Relaxed structures from a DFT study of these cases:
- SiCl4 adsorbed on amorphous Al2O3 with 7.2 OH per nm²
- the reaction O-H* + SiCl4 → O-SiCl3* + HCl on amorphous Al2O3 with 7.2 OH per nm²
- the reaction SiCl4 → SiCl3* + Cl* on amorphous Al2O3 with 7.2 OH per nm²

They can include metastable forms and reference structures, such as a clean host or a free molecule. Learned potentials proposed many of the starting structures, and made any amorphous part.

A slab (Al36Cl4H14O61Si), relaxed in r2SCAN+rVV10 with the first 52 atoms held:
116
Lattice="10.3634 0 0 -0.0736 10.699 0 0 0 30" pbc="T T F"
H 0.559 4.656 6
H 9.607 0.713 6.198
H 5.632 10.403 6.731
O 0.467 5.129 6.828
O 9.748 10.666 6.761
H 9.216 6.821 7.071
O 5.081 10.394 7.52
H 5.85 3.325 7.611
H 1.074 0.032 7.696
O 8.667 6.339 7.703
O 9.895 2.857 7.856
O 7.309 9.059 7.923
O 7.394 1.112 8.008
O 5.21 2.731 8.013
O 2.407 3.369 8.13
Al 9.449 4.684 8.081
Al 1.776 5.05 8.104
O 2.843 6.349 8.106
Al 8.641 10.293 8.097
O 1.708 0.529 8.281
Al 1.059 2.227 8.485
Al 5.694 1.061 8.626
O 7.882 4.029 8.639
O 9.609 8.793 8.656
Al 8.473 2.212 8.85
Al 5.698 9.097 8.78
Al 8.071 7.672 8.858
O 3.776 9.044 9.201
Al 3.864 3.176 9.336
O 0.419 4.942 9.326
O 9.387 0.712 9.424
Al 3.141 7.388 9.432
O 4.031 1.361 9.509
O 6.329 7.542 9.528
Al 2.936 10.63 9.5
O 5.972 10.427 9.972
Al 6.879 4.149 10.114
O 0.801 2.328 10.245
O 5.134 4.168 10.174
Al 10.305 8.272 10.16
O 1.593 7.613 10.329
O 9.011 7.104 10.36
O 7.605 2.534 10.503
O 2.728 4.054 10.619
Al 0.226 0.58 10.739
O 4.096 6.629 10.674
Al 0.954 4.024 10.782
O 1.936 10.629 10.955
O 7.274 5.504 11.122
Al 5.875 6.843 11.183
O 9.971 9.604 11.252
Al 4.009 4.947 11.604
Al 5.872 10.122 11.638
Al 8.894 5.934 11.701
O 10.075 4.569 11.954
Al 8.011 1.808 12.09
Al 2.002 7.282 12.084
O 9.727 1.296 12.209
O 6.359 8.454 12.192
O 4.381 10.573 12.493
O 6.878 0.544 12.577
O 2.482 5.648 12.586
O 5.234 5.965 12.619
O 0.296 7.443 12.683
Al 2.554 10.417 12.684
O 4.498 3.567 12.764
Al 10.115 9.149 12.904
O 2.755 8.551 13.054
O 7.611 3.082 13.214
O 2.292 1.481 13.309
O 8.636 5.941 13.508
O 0.906 10.255 13.522
Al 0.399 1.241 13.722
Al 3.525 2.553 13.813
Al 6.003 3.363 13.787
Al 9.727 4.384 13.825
Al 7.078 8.532 13.865
Al 5.377 0.247 14.03
O 8.827 8.63 13.951
O 0.101 2.877 14.331
Al 2.27 5.437 14.326
Al 5.133 6.173 14.322
O 5.085 1.922 14.502
Al 9.965 7.069 14.471
O 0.57 5.533 14.572
O 6.499 7.168 14.786
O 6.633 10.007 14.789
O 2.895 3.857 14.869
O 6.039 4.743 14.913
O 3.504 6.621 14.871
Al 2.858 8.384 14.935
O 3.906 10.019 14.892
O 9.466 0.793 15.007
Al 7.643 5.667 15.088
O 0.995 8.074 15.181
O 8.631 4.197 15.369
Al 9.139 2.504 15.6
Al 8.047 10.611 15.718
H 2.664 3.716 15.816
O 8.856 6.774 15.937
H 3.918 10.078 15.866
H 0.87 8.377 16.091
O 7.663 1.595 16.319
H 8.554 7.623 16.34
O 3.036 8.657 16.681
O 8.318 9.306 16.824
H 6.948 1.92 16.869
Cl 2.585 1.459 17.044
H 10.257 3.934 17.025
O 10.118 2.977 17.174
H 3.034 7.934 17.307
H 8.859 9.486 17.595
Cl 2.015 4.466 17.673
Si 1.047 2.366 18.114
Cl 10.344 0.535 18.429
Cl 1.259 2.762 20.109

A slab (Al36Cl4H14O61Si), relaxed in r2SCAN+rVV10 with the first 52 atoms held:
116
Lattice="10.3634 0 0 -0.0736 10.699 0 0 0 30" pbc="T T F"
H 0.559 4.656 6
H 9.607 0.713 6.198
H 5.632 10.403 6.731
O 0.467 5.129 6.828
O 9.748 10.666 6.761
H 9.216 6.821 7.071
O 5.081 10.394 7.52
H 5.85 3.325 7.611
H 1.074 0.032 7.696
O 8.667 6.339 7.703
O 9.895 2.857 7.856
O 7.309 9.059 7.923
O 7.394 1.112 8.008
O 5.21 2.731 8.013
O 2.407 3.369 8.13
Al 9.449 4.684 8.081
Al 1.776 5.05 8.104
O 2.843 6.349 8.106
Al 8.641 10.293 8.097
O 1.708 0.529 8.281
Al 1.059 2.227 8.485
Al 5.694 1.061 8.626
O 7.882 4.029 8.639
O 9.609 8.793 8.656
Al 8.473 2.212 8.85
Al 5.698 9.097 8.78
Al 8.071 7.672 8.858
O 3.776 9.044 9.201
Al 3.864 3.176 9.336
O 0.419 4.942 9.326
O 9.387 0.712 9.424
Al 3.141 7.388 9.432
O 4.031 1.361 9.509
O 6.329 7.542 9.528
Al 2.936 10.63 9.5
O 5.972 10.427 9.972
Al 6.879 4.149 10.114
O 0.801 2.328 10.245
O 5.134 4.168 10.174
Al 10.305 8.272 10.16
O 1.593 7.613 10.329
O 9.011 7.104 10.36
O 7.605 2.534 10.503
O 2.728 4.054 10.619
Al 0.226 0.58 10.739
O 4.096 6.629 10.674
Al 0.954 4.024 10.782
O 1.936 10.629 10.955
O 7.274 5.504 11.122
Al 5.875 6.843 11.183
O 9.971 9.604 11.252
Al 4.009 4.947 11.604
Al 5.884 10.122 11.642
Al 8.891 5.935 11.702
O 10.058 4.556 11.947
Al 8.017 1.808 12.09
Al 1.99 7.276 12.082
O 9.738 1.309 12.205
O 6.368 8.454 12.199
O 4.387 10.546 12.502
O 6.887 0.545 12.581
O 2.474 5.651 12.569
O 5.238 5.97 12.616
O 0.277 7.436 12.672
Al 2.551 10.393 12.687
O 4.496 3.593 12.802
Al 10.097 9.139 12.902
O 2.752 8.529 13.065
O 7.625 3.105 13.196
O 2.297 1.446 13.267
O 8.614 5.929 13.51
O 0.893 10.23 13.531
Al 0.399 1.215 13.716
Al 3.512 2.534 13.795
Al 6.014 3.346 13.795
Al 9.685 4.361 13.806
Al 7.071 8.524 13.878
Al 5.35 0.226 14.05
O 8.82 8.618 13.964
O 0.182 2.887 14.341
Al 2.25 5.404 14.309
Al 5.14 6.152 14.32
O 5.076 1.911 14.491
O 0.542 5.516 14.53
Al 9.959 7.052 14.464
H 1.607 3.336 14.772
O 2.56 3.708 14.757
O 6.493 7.158 14.801
O 6.623 10.003 14.811
O 9.39 0.844 14.922
O 6.045 4.727 14.917
O 3.502 6.548 14.871
Al 2.863 8.339 14.941
O 3.873 10.005 14.901
Al 7.642 5.647 15.098
O 1.001 8.037 15.183
O 8.636 4.163 15.367
Al 9.22 2.507 15.675
Al 8.038 10.643 15.714
O 8.858 6.752 15.943
H 3.846 10.129 15.868
H 0.892 8.282 16.112
O 7.733 1.594 16.43
H 8.578 7.596 16.359
Cl 1.69 1.011 16.592
O 3.057 8.563 16.686
O 8.452 9.383 16.828
H 7.031 1.908 17.004
O 10.246 2.92 17.176
H 3.105 7.811 17.275
H 9.97 3.826 17.397
Cl 1.619 4.911 17.748
H 8.896 9.585 17.652
Si 1.585 2.76 17.826
Cl 3.724 2.739 18.007
Cl 1.038 2.187 19.716

A slab (Al36Cl4H14O61Si), relaxed in r2SCAN+rVV10 with the first 52 atoms held:
116
Lattice="10.3634 0 0 -0.0736 10.699 0 0 0 30" pbc="T T F"
H 0.559 4.656 6
H 9.607 0.713 6.198
H 5.632 10.403 6.731
O 0.467 5.129 6.828
O 9.748 10.666 6.761
H 9.216 6.821 7.071
O 5.081 10.394 7.52
H 5.85 3.325 7.611
H 1.074 0.032 7.696
O 8.667 6.339 7.703
O 9.895 2.857 7.856
O 7.309 9.059 7.923
O 7.394 1.112 8.008
O 5.21 2.731 8.013
O 2.407 3.369 8.13
Al 9.449 4.684 8.081
Al 1.776 5.05 8.104
O 2.843 6.349 8.106
Al 8.641 10.293 8.097
O 1.708 0.529 8.281
Al 1.059 2.227 8.485
Al 5.694 1.061 8.626
O 7.882 4.029 8.639
O 9.609 8.793 8.656
Al 8.473 2.212 8.85
Al 5.698 9.097 8.78
Al 8.071 7.672 8.858
O 3.776 9.044 9.201
Al 3.864 3.176 9.336
O 0.419 4.942 9.326
O 9.387 0.712 9.424
Al 3.141 7.388 9.432
O 4.031 1.361 9.509
O 6.329 7.542 9.528
Al 2.936 10.63 9.5
O 5.972 10.427 9.972
Al 6.879 4.149 10.114
O 0.801 2.328 10.245
O 5.134 4.168 10.174
Al 10.305 8.272 10.16
O 1.593 7.613 10.329
O 9.011 7.104 10.36
O 7.605 2.534 10.503
O 2.728 4.054 10.619
Al 0.226 0.58 10.739
O 4.096 6.629 10.674
Al 0.954 4.024 10.782
O 1.936 10.629 10.955
O 7.274 5.504 11.122
Al 5.875 6.843 11.183
O 9.971 9.604 11.252
Al 4.009 4.947 11.604
Al 5.887 10.124 11.644
Al 8.891 5.934 11.699
O 10.054 4.548 11.952
Al 8.016 1.817 12.087
Al 1.989 7.267 12.083
O 9.746 1.328 12.215
O 6.37 8.448 12.189
O 4.387 10.534 12.507
O 6.895 0.551 12.572
O 2.475 5.648 12.568
O 5.235 5.969 12.618
O 0.269 7.425 12.665
Al 2.55 10.393 12.688
O 4.512 3.567 12.778
Al 10.092 9.125 12.896
O 2.736 8.531 13.064
O 7.631 3.119 13.183
O 2.308 1.424 13.331
O 8.613 5.934 13.507
O 0.88 10.223 13.53
Al 0.401 1.203 13.717
Al 3.49 2.586 13.841
Al 6.012 3.326 13.79
Al 9.675 4.367 13.806
Al 7.063 8.505 13.868
O 8.814 8.619 13.961
Al 5.333 0.224 14.056
O 0.297 2.916 14.343
Al 2.266 5.352 14.311
Al 5.13 6.136 14.321
O 5.064 1.905 14.506
O 0.547 5.515 14.534
Al 9.959 7.043 14.459
H 1.241 3.252 14.665
O 2.617 3.737 14.804
O 6.487 7.144 14.803
O 6.617 9.987 14.778
O 9.424 0.911 14.947
O 6.048 4.714 14.918
O 3.495 6.559 14.877
Al 2.847 8.324 14.935
O 3.89 9.961 14.919
Al 7.641 5.635 15.088
O 0.984 8.045 15.175
O 8.655 4.151 15.334
Al 8.032 10.663 15.65
Al 9.147 2.52 15.849
O 8.853 6.748 15.941
H 3.912 10.026 15.891
H 0.875 8.294 16.102
O 7.58 1.587 16.285
H 8.564 7.593 16.342
O 2.992 8.561 16.704
O 8.441 9.431 16.804
H 6.917 1.83 16.934
O 10.048 2.51 17.308
H 3.141 7.795 17.258
Cl 2.472 1.256 17.365
H 0.13 3.302 17.605
H 8.946 9.678 17.581
Cl 5.078 3.199 17.912
Cl 5.342 10.629 18.153
Si 4.138 1.479 18.461
Cl 3.672 1.575 20.424

A slab (Al36Cl4H14O61Si), relaxed in r2SCAN+rVV10 with the first 52 atoms held:
116
Lattice="10.3634 0 0 -0.0736 10.699 0 0 0 30" pbc="T T F"
H 0.559 4.656 6
H 9.607 0.713 6.198
H 5.632 10.403 6.731
O 0.467 5.129 6.828
O 9.748 10.666 6.761
H 9.216 6.821 7.071
O 5.081 10.394 7.52
H 5.85 3.325 7.611
H 1.074 0.032 7.696
O 8.667 6.339 7.703
O 9.895 2.857 7.856
O 7.309 9.059 7.923
O 7.394 1.112 8.008
O 5.21 2.731 8.013
O 2.407 3.369 8.13
Al 9.449 4.684 8.081
Al 1.776 5.05 8.104
O 2.843 6.349 8.106
Al 8.641 10.293 8.097
O 1.708 0.529 8.281
Al 1.059 2.227 8.485
Al 5.694 1.061 8.626
O 7.882 4.029 8.639
O 9.609 8.793 8.656
Al 8.473 2.212 8.85
Al 5.698 9.097 8.78
Al 8.071 7.672 8.858
O 3.776 9.044 9.201
Al 3.864 3.176 9.336
O 0.419 4.942 9.326
O 9.387 0.712 9.424
Al 3.141 7.388 9.432
O 4.031 1.361 9.509
O 6.329 7.542 9.528
Al 2.936 10.63 9.5
O 5.972 10.427 9.972
Al 6.879 4.149 10.114
O 0.801 2.328 10.245
O 5.134 4.168 10.174
Al 10.305 8.272 10.16
O 1.593 7.613 10.329
O 9.011 7.104 10.36
O 7.605 2.534 10.503
O 2.728 4.054 10.619
Al 0.226 0.58 10.739
O 4.096 6.629 10.674
Al 0.954 4.024 10.782
O 1.936 10.629 10.955
O 7.274 5.504 11.122
Al 5.875 6.843 11.183
O 9.971 9.604 11.252
Al 4.009 4.947 11.604
Al 5.878 10.119 11.64
Al 8.894 5.928 11.707
O 10.068 4.553 11.958
Al 8.006 1.816 12.092
Al 1.99 7.277 12.079
O 9.727 1.314 12.202
O 6.368 8.452 12.195
O 4.379 10.544 12.494
O 6.868 0.555 12.583
O 2.478 5.653 12.567
O 5.235 5.975 12.619
O 0.28 7.432 12.671
Al 2.545 10.4 12.686
O 4.496 3.6 12.801
Al 10.098 9.137 12.902
O 2.746 8.532 13.064
O 7.61 3.119 13.179
O 2.296 1.441 13.293
O 8.625 5.926 13.517
O 0.887 10.238 13.528
Al 0.368 1.223 13.72
Al 3.505 2.548 13.784
Al 6.014 3.34 13.805
Al 9.699 4.343 13.835
Al 7.072 8.513 13.874
Al 5.359 0.233 14.031
O 8.821 8.608 13.957
Al 2.257 5.4 14.299
Al 5.146 6.154 14.322
O 0.221 2.887 14.369
O 5.056 1.911 14.489
Al 9.954 7.047 14.46
O 0.556 5.522 14.553
H 1.612 3.336 14.816
O 2.576 3.713 14.782
O 6.501 7.15 14.807
O 6.614 9.987 14.791
O 9.404 0.841 14.936
O 6.038 4.723 14.927
O 3.501 6.557 14.879
Al 2.853 8.349 14.93
O 3.881 10.006 14.897
Al 7.653 5.628 15.108
O 0.994 8.045 15.177
O 8.65 4.156 15.364
Al 8.017 10.665 15.69
Al 9.24 2.507 15.785
H 3.895 10.073 15.869
O 8.86 6.759 15.951
H 0.861 8.343 16.086
O 7.595 1.606 16.296
H 8.562 7.604 16.348
O 3.028 8.622 16.683
O 8.398 9.42 16.842
H 7.042 1.864 17.034
O 10.134 2.414 17.259
H 3.079 7.878 17.281
Cl 4.35 2.936 17.596
H 8.948 9.653 17.592
H 0.14 3.204 17.65
Cl 2.011 5.281 17.764
Cl 5.195 6.108 18.04
Si 3.822 4.68 18.467
Cl 3.707 4.436 20.467

A slab (Al36Cl4H14O61Si), relaxed in r2SCAN+rVV10 with the first 52 atoms held:
116
Lattice="10.3634 0 0 -0.0736 10.699 0 0 0 30" pbc="T T F"
H 0.559 4.656 6
H 9.607 0.713 6.198
H 5.632 10.403 6.731
O 0.467 5.129 6.828
O 9.748 10.666 6.761
H 9.216 6.821 7.071
O 5.081 10.394 7.52
H 5.85 3.325 7.611
H 1.074 0.032 7.696
O 8.667 6.339 7.703
O 9.895 2.857 7.856
O 7.309 9.059 7.923
O 7.394 1.112 8.008
O 5.21 2.731 8.013
O 2.407 3.369 8.13
Al 9.449 4.684 8.081
Al 1.776 5.05 8.104
O 2.843 6.349 8.106
Al 8.641 10.293 8.097
O 1.708 0.529 8.281
Al 1.059 2.227 8.485
Al 5.694 1.061 8.626
O 7.882 4.029 8.639
O 9.609 8.793 8.656
Al 8.473 2.212 8.85
Al 5.698 9.097 8.78
Al 8.071 7.672 8.858
O 3.776 9.044 9.201
Al 3.864 3.176 9.336
O 0.419 4.942 9.326
O 9.387 0.712 9.424
Al 3.141 7.388 9.432
O 4.031 1.361 9.509
O 6.329 7.542 9.528
Al 2.936 10.63 9.5
O 5.972 10.427 9.972
Al 6.879 4.149 10.114
O 0.801 2.328 10.245
O 5.134 4.168 10.174
Al 10.305 8.272 10.16
O 1.593 7.613 10.329
O 9.011 7.104 10.36
O 7.605 2.534 10.503
O 2.728 4.054 10.619
Al 0.226 0.58 10.739
O 4.096 6.629 10.674
Al 0.954 4.024 10.782
O 1.936 10.629 10.955
O 7.274 5.504 11.122
Al 5.875 6.843 11.183
O 9.971 9.604 11.252
Al 4.009 4.947 11.604
Al 5.887 10.122 11.641
Al 8.892 5.934 11.702
O 10.053 4.545 11.952
Al 8.016 1.817 12.088
Al 1.986 7.266 12.082
O 9.744 1.328 12.212
O 6.372 8.449 12.193
O 4.387 10.534 12.497
O 6.888 0.554 12.576
O 2.475 5.649 12.569
O 5.233 5.973 12.621
O 0.263 7.418 12.661
Al 2.552 10.396 12.688
O 4.518 3.565 12.761
Al 10.094 9.121 12.898
O 2.73 8.534 13.061
O 7.639 3.125 13.18
O 2.306 1.426 13.322
O 8.608 5.923 13.513
O 0.876 10.223 13.536
Al 0.395 1.203 13.714
Al 3.494 2.587 13.822
Al 6.014 3.333 13.776
Al 9.665 4.354 13.808
Al 7.062 8.505 13.874
Al 5.345 0.232 14.04
O 8.814 8.614 13.962
O 0.302 2.912 14.344
Al 2.264 5.357 14.313
Al 5.128 6.143 14.326
O 5.073 1.911 14.491
O 0.543 5.506 14.532
Al 9.953 7.033 14.459
H 1.244 3.249 14.655
O 2.628 3.739 14.788
O 6.489 7.145 14.809
O 6.619 9.991 14.788
O 9.394 0.921 14.926
O 6.044 4.713 14.911
O 3.49 6.573 14.875
Al 2.841 8.338 14.931
O 3.886 9.99 14.901
Al 7.638 5.624 15.1
O 0.977 8.035 15.172
O 8.652 4.131 15.346
Al 8.04 10.654 15.66
Al 9.171 2.509 15.871
O 8.853 6.734 15.947
H 3.884 10.06 15.873
H 0.827 8.377 16.062
H 8.569 7.581 16.35
O 7.61 1.56 16.373
O 2.987 8.641 16.685
O 8.483 9.413 16.793
H 6.998 1.786 17.073
O 10.129 2.46 17.292
H 2.994 7.904 17.294
H 0.336 3.188 17.533
Cl 4.398 2.951 17.594
H 8.973 9.663 17.578
Cl 2.041 5.275 17.818
Cl 5.222 6.142 17.975
Si 3.882 4.7 18.46
Cl 3.839 4.484 20.467

A slab (Al36Cl4H14O61Si), relaxed in r2SCAN+rVV10 with the first 52 atoms held:
116
Lattice="10.3634 0 0 -0.0736 10.699 0 0 0 30" pbc="T T F"
H 0.559 4.656 6
H 9.607 0.713 6.198
H 5.632 10.403 6.731
O 0.467 5.129 6.828
O 9.748 10.666 6.761
H 9.216 6.821 7.071
O 5.081 10.394 7.52
H 5.85 3.325 7.611
H 1.074 0.032 7.696
O 8.667 6.339 7.703
O 9.895 2.857 7.856
O 7.309 9.059 7.923
O 7.394 1.112 8.008
O 5.21 2.731 8.013
O 2.407 3.369 8.13
Al 9.449 4.684 8.081
Al 1.776 5.05 8.104
O 2.843 6.349 8.106
Al 8.641 10.293 8.097
O 1.708 0.529 8.281
Al 1.059 2.227 8.485
Al 5.694 1.061 8.626
O 7.882 4.029 8.639
O 9.609 8.793 8.656
Al 8.473 2.212 8.85
Al 5.698 9.097 8.78
Al 8.071 7.672 8.858
O 3.776 9.044 9.201
Al 3.864 3.176 9.336
O 0.419 4.942 9.326
O 9.387 0.712 9.424
Al 3.141 7.388 9.432
O 4.031 1.361 9.509
O 6.329 7.542 9.528
Al 2.936 10.63 9.5
O 5.972 10.427 9.972
Al 6.879 4.149 10.114
O 0.801 2.328 10.245
O 5.134 4.168 10.174
Al 10.305 8.272 10.16
O 1.593 7.613 10.329
O 9.011 7.104 10.36
O 7.605 2.534 10.503
O 2.728 4.054 10.619
Al 0.226 0.58 10.739
O 4.096 6.629 10.674
Al 0.954 4.024 10.782
O 1.936 10.629 10.955
O 7.274 5.504 11.122
Al 5.875 6.843 11.183
O 9.971 9.604 11.252
Al 4.009 4.947 11.604
Al 5.88 10.119 11.637
Al 8.892 5.937 11.704
O 10.071 4.569 11.959
Al 8.013 1.805 12.095
Al 1.988 7.283 12.082
O 9.736 1.313 12.201
O 6.364 8.449 12.189
O 4.382 10.552 12.483
O 6.88 0.539 12.583
O 2.466 5.65 12.56
O 5.237 5.967 12.617
O 0.28 7.443 12.683
Al 2.55 10.402 12.691
O 4.474 3.604 12.819
Al 10.097 9.15 12.903
O 2.754 8.53 13.065
O 2.283 1.472 13.25
O 7.601 3.082 13.216
O 8.628 5.94 13.515
O 0.895 10.243 13.525
Al 0.399 1.228 13.724
Al 3.494 2.54 13.811
Al 5.995 3.349 13.805
Al 9.718 4.395 13.828
Al 7.064 8.521 13.865
Al 5.34 0.233 14.032
O 8.814 8.631 13.96
O 0.142 2.893 14.347
Al 2.259 5.407 14.291
Al 5.134 6.157 14.319
O 5.058 1.913 14.498
Al 9.961 7.079 14.482
O 0.564 5.545 14.571
O 2.607 3.738 14.823
O 6.492 7.157 14.791
O 6.586 9.982 14.798
O 9.343 0.831 14.879
O 6.034 4.732 14.927
O 3.493 6.555 14.865
Al 2.861 8.356 14.945
O 3.825 10.05 14.865
H 1.708 3.346 14.999
Al 7.638 5.662 15.097
O 0.993 8.082 15.2
O 8.629 4.187 15.371
Al 9.132 2.5 15.581
Al 8.004 10.628 15.683
H 3.756 10.223 15.821
O 8.849 6.773 15.945
H 0.808 8.518 16.042
O 7.638 1.596 16.332
Cl 1.702 0.99 16.43
H 8.57 7.616 16.367
O 3.146 8.588 16.667
O 8.444 9.403 16.82
H 6.946 1.898 16.922
O 10.086 2.732 17.19
H 3.002 7.89 17.304
H 8.966 9.641 17.592
H 9.64 3.415 17.726
Si 0.86 1.982 18.262
Cl 2.693 2.852 18.636
Cl 0.39 0.13 19.073
Cl 10.238 3.087 19.865

A slab (Al36Cl3H13O61Si), relaxed in r2SCAN+rVV10 with the first 52 atoms held:
114
Lattice="10.3634 0 0 -0.0736 10.699 0 0 0 30" pbc="T T F"
H 0.559 4.656 6
H 9.607 0.713 6.199
H 5.632 10.403 6.731
O 0.467 5.129 6.829
O 9.748 10.666 6.761
H 9.216 6.821 7.071
O 5.081 10.394 7.52
H 5.85 3.325 7.611
H 1.074 0.032 7.696
O 8.667 6.339 7.703
O 9.895 2.857 7.856
O 7.309 9.059 7.923
O 7.394 1.112 8.008
O 5.21 2.731 8.013
O 2.407 3.369 8.13
Al 9.449 4.684 8.081
Al 1.776 5.05 8.104
O 2.843 6.349 8.106
Al 8.641 10.293 8.097
O 1.708 0.529 8.281
Al 1.059 2.227 8.485
Al 5.694 1.061 8.626
O 7.882 4.029 8.639
O 9.609 8.793 8.656
Al 8.473 2.212 8.85
Al 5.698 9.097 8.78
Al 8.071 7.672 8.858
O 3.776 9.044 9.201
Al 3.864 3.176 9.336
O 0.419 4.942 9.326
O 9.387 0.712 9.424
Al 3.141 7.388 9.432
O 4.031 1.361 9.509
O 6.329 7.542 9.528
Al 2.936 10.63 9.5
O 5.972 10.427 9.972
Al 6.879 4.149 10.114
O 0.801 2.328 10.245
O 5.134 4.168 10.174
Al 10.305 8.272 10.16
O 1.593 7.613 10.329
O 9.011 7.104 10.36
O 7.605 2.534 10.503
O 2.728 4.054 10.619
Al 0.226 0.58 10.739
O 4.096 6.629 10.674
Al 0.954 4.024 10.781
O 1.936 10.629 10.955
O 7.274 5.504 11.122
Al 5.875 6.843 11.183
O 9.971 9.604 11.252
Al 4.009 4.947 11.604
Al 5.875 10.12 11.64
Al 8.893 5.929 11.706
O 10.069 4.554 11.96
Al 8.007 1.812 12.092
Al 1.993 7.282 12.08
O 9.731 1.313 12.209
O 6.365 8.452 12.194
O 4.379 10.553 12.5
O 6.874 0.548 12.581
O 2.475 5.654 12.56
O 5.238 5.969 12.616
O 0.286 7.439 12.675
Al 2.546 10.401 12.683
O 4.486 3.6 12.814
Al 10.101 9.142 12.902
O 2.751 8.534 13.065
O 7.603 3.106 13.185
O 2.296 1.448 13.292
O 8.628 5.935 13.512
O 0.893 10.24 13.526
Al 0.383 1.226 13.726
Al 3.505 2.544 13.809
Al 6.009 3.344 13.808
Al 9.708 4.361 13.834
Al 7.075 8.516 13.87
Al 5.366 0.23 14.038
O 8.824 8.618 13.956
Al 2.258 5.403 14.291
Al 5.145 6.151 14.318
O 0.199 2.888 14.382
O 5.062 1.909 14.5
Al 9.961 7.06 14.466
O 0.561 5.53 14.553
O 2.585 3.727 14.801
O 6.498 7.154 14.798
O 6.629 9.991 14.792
H 1.64 3.349 14.869
O 6.039 4.727 14.93
O 3.503 6.547 14.871
Al 2.866 8.339 14.936
O 3.928 9.962 14.909
O 9.421 0.835 14.954
Al 7.652 5.645 15.101
O 1.005 8.055 15.185
O 8.637 4.167 15.351
Al 9.198 2.519 15.73
Al 8.032 10.647 15.696
O 8.86 6.768 15.941
H 3.982 9.994 15.883
H 0.879 8.327 16.104
O 7.614 1.601 16.299
H 8.571 7.61 16.355
O 3.078 8.557 16.688
Cl 2.27 1.07 16.806
O 8.418 9.404 16.839
H 6.974 1.882 16.954
O 10.083 2.567 17.242
H 3.123 7.802 17.273
H 8.937 9.628 17.615
Si 0.855 1.873 18.063
Cl 0.146 0.312 19.194
Cl 1.802 3.152 19.323

A slab (Al36Cl4H14O61Si), relaxed in r2SCAN+rVV10 with the first 52 atoms held:
116
Lattice="10.3634 0 0 -0.0736 10.699 0 0 0 30" pbc="T T F"
H 0.559 4.656 6
H 9.607 0.713 6.198
H 5.632 10.403 6.731
O 0.467 5.129 6.828
O 9.748 10.666 6.761
H 9.216 6.821 7.071
O 5.081 10.394 7.52
H 5.85 3.325 7.611
H 1.074 0.032 7.696
O 8.667 6.339 7.703
O 9.895 2.857 7.856
O 7.309 9.059 7.923
O 7.394 1.112 8.008
O 5.21 2.731 8.013
O 2.407 3.369 8.13
Al 9.449 4.684 8.081
Al 1.776 5.05 8.104
O 2.843 6.349 8.106
Al 8.641 10.293 8.097
O 1.708 0.529 8.281
Al 1.059 2.227 8.485
Al 5.694 1.061 8.626
O 7.882 4.029 8.639
O 9.609 8.793 8.656
Al 8.473 2.212 8.85
Al 5.698 9.097 8.78
Al 8.071 7.672 8.858
O 3.776 9.044 9.201
Al 3.864 3.176 9.336
O 0.419 4.942 9.326
O 9.387 0.712 9.424
Al 3.141 7.388 9.432
O 4.031 1.361 9.509
O 6.329 7.542 9.528
Al 2.936 10.63 9.5
O 5.972 10.427 9.972
Al 6.879 4.149 10.114
O 0.801 2.328 10.245
O 5.134 4.168 10.174
Al 10.305 8.272 10.16
O 1.593 7.613 10.329
O 9.011 7.104 10.36
O 7.605 2.534 10.503
O 2.728 4.054 10.619
Al 0.226 0.58 10.739
O 4.096 6.629 10.674
Al 0.954 4.024 10.782
O 1.936 10.629 10.955
O 7.274 5.504 11.122
Al 5.875 6.843 11.183
O 9.971 9.604 11.252
Al 4.009 4.947 11.604
Al 5.903 10.108 11.646
Al 8.887 5.954 11.691
Al 8.076 1.703 12.045
O 10.103 4.64 11.955
Al 1.982 7.293 12.101
O 9.793 1.309 12.189
O 6.32 8.406 12.171
O 7.134 0.336 12.468
O 4.425 10.565 12.525
O 2.461 5.648 12.592
O 5.238 5.935 12.606
O 0.292 7.515 12.745
Al 2.541 10.408 12.721
O 4.479 3.564 12.778
Al 10.047 9.23 12.913
O 2.241 1.519 13.132
O 2.779 8.522 13.075
O 7.556 2.814 13.409
O 8.651 5.973 13.497
O 0.894 10.25 13.55
Al 0.44 1.249 13.799
Al 3.429 2.551 13.756
Al 5.912 3.302 13.832
Al 9.844 4.533 13.832
Al 7.024 8.566 13.822
O 8.772 8.673 13.972
Al 5.091 0.173 14.188
O 10.298 2.916 14.183
Al 2.286 5.437 14.341
Al 5.125 6.17 14.299
O 4.96 1.895 14.517
Al 9.972 7.176 14.502
O 0.6 5.632 14.642
O 9.198 0.8 14.734
O 6.485 7.174 14.75
O 2.725 3.789 14.839
O 6.427 9.979 14.789
O 3.431 10.225 14.795
Al 8.649 2.518 14.93
O 6.041 4.73 14.884
O 3.513 6.589 14.868
Al 7.626 5.721 15.046
Al 2.827 8.395 14.971
O 0.996 8.131 15.291
O 8.632 4.266 15.357
H 3.032 0.051 15.499
H 2.181 3.303 15.514
Al 7.895 10.659 15.631
O 8.828 6.822 15.926
O 7.487 1.676 16.136
Cl 1.623 1.371 16.169
H 0.897 8.298 16.239
H 8.524 7.648 16.36
O 3.287 8.577 16.647
H 6.82 2.028 16.727
H 9.44 4.556 16.847
O 8.278 9.472 16.822
H 3.312 7.799 17.205
H 8.861 9.682 17.554
Cl 2.32 5.148 17.694
O 9.711 4.476 17.795
Si 0.464 5.307 18.558
Cl 0.102 7.32 18.686
Cl 0.586 4.584 20.44
